Relaxed structures: P63/mmc BN(0001) on I4/mmm Ba2SnO4(001)

10 cells of BN(0001) on 3 of Ba2SnO4(001), with [1-100] along [010]; the film is strained by −0.6% and −4.4% in the plane and −1.5% along its normal. The learned potential PET-MAD placed the film on the substrate, for up to three pairs of terminations. DFT then relaxed up to 6 Å on each side of the interface, with the rest of the substrate held and the rest of the film rigid, and the same atoms of each slab alone.

The interface (60 B, 18 Ba, 60 N, 36 O and 9 Sn atoms), relaxed in r2SCAN+rVV10:
183
Lattice="4.1438 0 0 0 12.4314 0 0 0 50.4" pbc="T T F"
O 4.139 0.004 6.838
O 4.139 4.147 6.838
O 4.139 8.291 6.838
Ba 2.072 2.072 6.936
Ba 2.072 6.216 6.936
Ba 2.072 10.36 6.936
O 2.069 0.001 8.88
Sn 4.14 0.001 8.878
O 4.142 2.074 8.881
O 2.069 4.144 8.88
Sn 4.14 4.145 8.878
O 4.142 6.217 8.881
O 2.069 8.288 8.88
Sn 4.14 8.289 8.878
O 4.142 10.361 8.881
Ba 2.067 2.071 10.823
Ba 2.067 6.215 10.823
Ba 2.067 10.359 10.823
O 4.143 0.005 10.947
O 4.143 4.149 10.947
O 4.143 8.293 10.947
O 2.072 2.072 13.443
O 2.072 6.216 13.443
O 2.072 10.36 13.443
Ba 0 0 13.568
Ba 0 4.144 13.568
Ba 0 8.288 13.568
O 2.072 0 15.514
O 0 2.072 15.514
Sn 2.072 2.072 15.514
O 2.072 4.144 15.514
O 0 6.216 15.514
Sn 2.072 6.216 15.514
O 2.072 8.288 15.514
O 0 10.36 15.514
Sn 2.072 10.36 15.514
Ba 0 0 17.46
Ba 0 4.144 17.46
Ba 0 8.288 17.46
O 2.072 2.072 17.585
O 2.072 6.216 17.585
O 2.072 10.36 17.585
O 4.142 4.142 20.083
O 4.143 8.285 20.085
O 4.142 12.428 20.083
Ba 2.071 2.07 20.203
Ba 2.071 6.215 20.204
Ba 2.071 10.356 20.204
O 0.001 2.07 22.146
O 2.07 4.14 22.148
O 4.141 6.213 22.149
O 4.141 10.357 22.149
O 2.07 12.43 22.148
Sn 4.142 4.141 22.154
O 2.071 8.285 22.151
Sn 4.142 8.285 22.158
Sn 4.142 12.43 22.154
Ba 2.08 2.069 24.072
Ba 2.061 6.209 24.072
Ba 2.061 10.361 24.071
O 4.139 4.14 24.197
O 0.001 8.285 24.201
O 4.139 12.43 24.197
N 1.014 2.063 27.231
B 0.336 5.79 27.246
N 1.015 7.032 27.191
B 0.332 8.278 27.175
N 1.015 9.523 27.19
B 0.336 10.766 27.244
B 0.334 0.816 27.258
N 3.083 0.821 27.326
B 2.408 2.063 27.332
B 0.335 3.31 27.261
N 3.084 3.303 27.327
B 2.409 4.546 27.296
N 1.015 4.551 27.293
N 3.082 5.793 27.258
B 2.409 7.04 27.273
N 3.084 8.279 27.298
B 2.409 9.518 27.272
N 3.083 10.764 27.255
N 1.014 12.006 27.289
B 2.408 12.01 27.293
N 0.379 0.817 30.549
B 3.127 0.817 30.547
B 3.127 3.304 30.548
B 1.056 4.546 30.541
N 2.452 4.548 30.542
N 0.38 5.789 30.529
B 3.129 5.79 30.53
B 1.055 7.033 30.522
N 2.451 7.032 30.518
N 0.379 8.275 30.518
B 3.128 8.275 30.515
B 1.054 9.519 30.521
N 2.45 9.518 30.517
N 0.379 10.762 30.527
B 3.127 10.761 30.528
B 1.056 12.005 30.539
N 2.452 12.005 30.54
B 1.055 2.06 30.553
N 2.45 2.06 30.55
N 0.379 3.304 30.55
B 0.3 0.817 33.802
N 3.048 0.816 33.802
N 0.976 2.059 33.802
B 2.372 2.06 33.802
B 0.3 3.303 33.802
N 3.048 3.303 33.802
N 0.976 4.546 33.802
B 2.372 4.546 33.802
B 0.3 5.789 33.802
N 3.048 5.789 33.802
N 0.976 7.032 33.802
B 2.372 7.032 33.802
B 0.3 8.275 33.802
N 3.048 8.275 33.802
N 0.976 9.518 33.802
B 2.372 9.519 33.802
B 0.3 10.762 33.802
N 3.048 10.761 33.802
N 0.976 12.005 33.802
B 2.372 12.005 33.802
N 0.3 0.818 36.991
B 3.049 0.818 36.99
B 0.977 2.061 36.99
N 2.372 2.061 36.991
N 0.3 3.304 36.991
B 3.049 3.304 36.99
B 0.977 4.547 36.99
N 2.372 4.547 36.991
N 0.3 5.79 36.991
B 3.049 5.79 36.99
B 0.977 7.033 36.99
N 2.372 7.033 36.991
N 0.3 8.276 36.991
B 3.049 8.277 36.99
B 0.977 9.52 36.99
N 2.372 9.52 36.991
N 0.3 10.763 36.991
B 3.049 10.763 36.99
B 0.977 12.006 36.99
N 2.372 12.006 36.991
B 0.275 0.796 40.265
N 3.023 0.796 40.265
N 0.951 2.039 40.265
B 2.347 2.039 40.265
B 0.275 3.283 40.265
N 3.023 3.282 40.265
N 0.951 4.526 40.265
B 2.347 4.526 40.265
B 0.275 5.769 40.265
N 3.023 5.769 40.265
N 0.951 7.012 40.265
B 2.347 7.012 40.265
B 0.275 8.255 40.265
N 3.023 8.255 40.265
N 0.951 9.498 40.265
B 2.347 9.498 40.265
B 0.275 10.741 40.265
N 3.023 10.741 40.265
N 0.951 11.984 40.265
B 2.347 11.985 40.265
N 0.333 0.819 43.554
B 3.081 0.819 43.557
B 1.009 2.062 43.557
N 2.405 2.062 43.554
N 0.333 3.305 43.554
B 3.081 3.305 43.557
B 1.009 4.549 43.557
N 2.405 4.548 43.554
N 0.333 5.792 43.554
B 3.081 5.792 43.557
B 1.009 7.035 43.557
N 2.405 7.035 43.554
N 0.333 8.278 43.554
B 3.081 8.278 43.557
B 1.009 9.521 43.557
N 2.405 9.521 43.554
N 0.333 10.764 43.554
B 3.081 10.764 43.557
B 1.009 12.007 43.557
N 2.405 12.007 43.554

The strained slab of P63/mmc BN(0001) alone (60 B and 60 N atoms), relaxed in r2SCAN+rVV10:
120
Lattice="4.1438 0 0 0 12.4314 0 0 0 30.24" pbc="T T F"
N 1.017 6.995 6.939
B 2.413 6.994 6.947
B 0.341 8.238 6.934
N 3.089 8.238 6.926
N 1.018 9.482 6.943
N 1.017 4.509 7.024
B 2.413 4.509 7.026
B 0.341 5.752 6.981
N 3.089 5.751 6.976
B 2.413 9.482 6.951
B 0.341 10.725 6.988
N 3.09 10.725 6.983
N 1.018 11.967 7.031
B 2.413 11.967 7.032
B 0.341 0.779 7.067
N 3.089 0.779 7.068
N 1.017 2.022 7.081
B 2.413 2.022 7.079
B 0.341 3.266 7.063
N 3.089 3.266 7.064
N 0.393 0.803 10.335
B 3.141 0.803 10.333
B 1.07 2.047 10.337
N 2.465 2.046 10.34
N 0.393 3.29 10.33
B 3.142 3.29 10.328
B 1.069 4.533 10.308
N 2.465 4.533 10.309
N 0.393 5.776 10.283
B 3.141 5.776 10.284
B 1.069 7.019 10.266
N 2.465 7.019 10.263
N 0.393 8.262 10.258
B 3.141 8.262 10.261
B 1.069 9.505 10.27
N 2.465 9.505 10.268
N 0.393 10.748 10.291
B 3.141 10.748 10.291
B 1.069 11.992 10.315
N 2.465 11.991 10.316
B 0.369 0.809 13.578
N 3.117 0.808 13.578
N 1.045 2.052 13.578
B 2.441 2.052 13.578
B 0.369 3.295 13.578
N 3.117 3.295 13.578
N 1.045 4.538 13.578
B 2.441 4.538 13.578
B 0.369 5.781 13.578
N 3.117 5.781 13.578
N 1.045 7.024 13.578
B 2.441 7.024 13.578
B 0.369 8.268 13.578
N 3.117 8.267 13.578
N 1.045 9.51 13.578
B 2.441 9.511 13.578
B 0.369 10.754 13.578
N 3.117 10.754 13.578
N 1.045 11.997 13.578
B 2.441 11.997 13.578
N 0.37 0.81 16.766
B 3.118 0.81 16.766
B 1.046 2.053 16.766
N 2.442 2.053 16.766
N 0.37 3.296 16.766
B 3.118 3.296 16.766
B 1.046 4.539 16.766
N 2.442 4.539 16.766
N 0.37 5.782 16.766
B 3.118 5.782 16.766
B 1.046 7.026 16.766
N 2.442 7.025 16.766
N 0.37 8.268 16.766
B 3.118 8.269 16.766
B 1.046 9.512 16.766
N 2.442 9.512 16.766
N 0.37 10.755 16.766
B 3.118 10.755 16.766
B 1.046 11.998 16.766
N 2.442 11.998 16.766
B 0.344 0.788 20.041
N 3.092 0.788 20.041
N 1.02 2.031 20.041
B 2.416 2.031 20.041
B 0.344 3.275 20.041
N 3.092 3.275 20.041
N 1.02 4.518 20.041
B 2.416 4.518 20.041
B 0.344 5.761 20.041
N 3.092 5.761 20.041
N 1.02 7.004 20.041
B 2.416 7.004 20.041
B 0.344 8.247 20.041
N 3.092 8.247 20.041
N 1.02 9.49 20.041
B 2.416 9.49 20.041
B 0.344 10.733 20.041
N 3.092 10.733 20.041
N 1.02 11.976 20.041
B 2.416 11.977 20.041
N 0.402 0.811 23.33
B 3.15 0.811 23.333
B 1.078 2.054 23.333
N 2.474 2.054 23.33
N 0.402 3.297 23.33
B 3.15 3.298 23.333
B 1.078 4.541 23.333
N 2.474 4.541 23.33
N 0.402 5.784 23.33
B 3.15 5.784 23.333
B 1.078 7.027 23.333
N 2.474 7.027 23.33
N 0.402 8.27 23.33
B 3.15 8.27 23.333
B 1.078 9.513 23.333
N 2.474 9.513 23.33
N 0.402 10.756 23.33
B 3.15 10.756 23.333
B 1.078 11.999 23.333
N 2.474 11.999 23.33
